Relaxed structures: I4/mmm Ba4Sb2O(001) on C2/c BiVO4(010)

1 cell of Ba4Sb2O(001) on 1 of BiVO4(010), with [100] along [001]; the film is strained by −2.5% and −2.7% in the plane and +1.8% along its normal. The learned potential PET-MAD placed the film on the substrate, for up to three pairs of terminations. DFT then relaxed up to 6 Å on each side of the interface, with the rest of the substrate held and the rest of the film rigid, and the same atoms of each slab alone.

The interface (12 Ba, 8 Bi, 35 O, 6 Sb and 8 V atoms), relaxed in r2SCAN+rVV10:
69
Lattice="5.1104 0 0 0.0016 5.1177 0 0 0 64" pbc="T T F"
O 2.017 1.145 7.19
O 0.517 3.979 7.195
V 1.276 0.001 8.132
Bi 3.841 2.563 8.166
O 5.075 0.831 9.038
O 2.606 4.291 9.018
O 2.585 1.801 9.977
O 5.09 3.321 9.97
V 1.279 2.558 10.873
Bi 3.837 5.117 10.875
O 0.594 1.327 11.819
O 1.96 3.794 11.813
O 3.12 1.288 12.921
O 4.547 3.829 12.921
Bi 1.278 0 13.838
V 3.834 2.559 13.842
O 0 1.835 14.759
O 2.557 3.282 14.759
O 2.556 0.724 15.797
O 0.001 4.394 15.797
V 3.833 0 16.713
Bi 1.278 2.559 16.718
O 4.546 1.271 17.635
O 3.121 3.847 17.635
O 1.991 1.271 18.703
O 0.566 3.847 18.703
V 1.278 0 19.625
Bi 3.834 2.559 19.62
O 0.001 0.724 20.541
O 2.556 4.394 20.541
O 2.555 1.835 21.579
O 0.001 3.282 21.579
Bi 3.833 0 22.5
V 1.278 2.559 22.495
O 0.565 1.288 23.417
O 1.992 3.83 23.417
O 3.111 1.327 24.526
O 4.551 3.79 24.527
Bi 1.279 0.005 25.426
V 3.831 2.56 25.473
O 5.071 1.761 26.403
O 2.597 3.37 26.404
O 2.478 0.849 27.322
O 0.088 4.286 27.348
V 3.829 0.014 28.079
Bi 1.276 2.574 28.354
O 4.531 1.144 29.124
O 3.109 4.015 29.127
Ba 3.808 0.033 31.393
Sb 1.254 2.591 32.01
Ba 1.25 0.038 34.673
Ba 3.806 2.597 34.678
O 3.805 0.038 35.023
Sb 1.25 2.598 37.17
Ba 3.805 0.038 37.789
Ba 1.25 2.598 40.699
Sb 3.804 0.039 41.318
Ba 1.25 0.039 43.884
O 1.25 2.598 43.886
Ba 3.805 2.597 43.887
Sb 3.805 0.039 46.453
Ba 1.251 2.597 47.072
Ba 3.804 0.039 49.981
Sb 1.25 2.598 50.6
Ba 1.251 0.042 53.294
Ba 3.805 2.598 53.292
O 3.808 0.044 53.711
Sb 1.25 2.6 55.759
Ba 3.807 0.042 56.36

The strained slab of I4/mmm Ba4Sb2O(001) alone (12 Ba, 3 O and 6 Sb atoms), relaxed in r2SCAN+rVV10:
21
Lattice="5.1104 0 0 0.0016 5.1177 0 0 0 38.4" pbc="T T F"
Ba 3.786 0.07 6.736
Sb 1.232 2.629 7.304
O 3.787 0.07 9.365
Ba 1.232 0.071 9.774
Ba 3.788 2.629 9.776
Sb 1.233 2.627 12.484
Ba 3.788 0.068 13.103
Ba 1.233 2.627 16.012
Sb 3.787 0.069 16.631
Ba 1.233 0.069 19.198
O 1.233 2.628 19.2
Ba 3.788 2.627 19.201
Sb 3.787 0.069 21.767
Ba 1.233 2.627 22.386
Ba 3.787 0.069 25.295
Sb 1.233 2.628 25.914
Ba 1.234 0.071 28.608
Ba 3.787 2.628 28.606
O 3.791 0.073 29.024
Sb 1.232 2.63 31.073
Ba 3.789 0.071 31.674

The interface (12 Ba, 8 Bi, 35 O, 6 Sb and 8 V atoms), relaxed in r2SCAN+rVV10:
69
Lattice="5.1104 0 0 0.0016 5.1177 0 0 0 64" pbc="T T F"
O 2.406 1.825 7.203
O 0.123 3.327 7.232
V 1.275 2.559 8.158
Bi 3.843 5.098 8.19
O 0.452 1.229 9.044
O 2.111 3.873 9.056
O 3.075 1.259 10.001
O 4.592 3.86 10.002
Bi 1.28 0.001 10.904
V 3.83 2.558 10.9
O 5.068 1.871 11.841
O 2.597 3.245 11.846
O 2.556 0.724 12.932
O 0.001 4.394 12.932
V 3.833 0 13.848
Bi 1.278 2.559 13.854
O 4.546 1.271 14.77
O 3.121 3.847 14.77
O 1.991 1.271 15.838
O 0.566 3.847 15.838
V 1.278 0 16.76
Bi 3.834 2.559 16.755
O 0.001 0.724 17.676
O 2.556 4.394 17.676
O 2.555 1.835 18.715
O 0.001 3.282 18.715
Bi 3.833 0 19.636
V 1.278 2.559 19.631
O 0.565 1.288 20.552
O 1.992 3.83 20.552
O 3.12 1.288 21.62
O 4.547 3.829 21.62
Bi 1.278 0 22.537
V 3.834 2.559 22.542
O 0 1.835 23.458
O 2.557 3.282 23.458
O 2.601 0.724 24.546
O 5.067 4.393 24.547
Bi 1.277 2.559 25.447
V 3.834 5.117 25.492
O 4.634 1.232 26.425
O 3.03 3.885 26.425
O 2.115 1.361 27.363
O 0.438 3.757 27.36
V 1.274 0 28.102
Bi 3.83 2.558 28.381
O 0.148 0.712 29.147
O 2.397 4.407 29.15
Ba 1.266 5.115 31.412
Sb 3.819 2.556 32.024
Ba 1.263 2.557 34.681
Ba 3.819 5.115 34.681
O 1.264 5.115 35.023
Sb 3.818 2.557 37.176
Ba 1.264 5.115 37.795
Ba 3.818 2.557 40.704
Sb 1.264 5.116 41.324
Ba 1.263 2.556 43.893
O 3.818 2.557 43.892
Ba 3.82 5.116 43.89
Sb 1.264 5.115 46.459
Ba 3.818 2.556 47.078
Ba 1.264 5.116 49.987
Sb 3.818 2.557 50.606
Ba 3.819 0.001 53.3
Ba 1.262 2.557 53.298
O 1.266 0.003 53.716
Sb 3.818 2.559 55.765
Ba 1.264 0.001 56.366
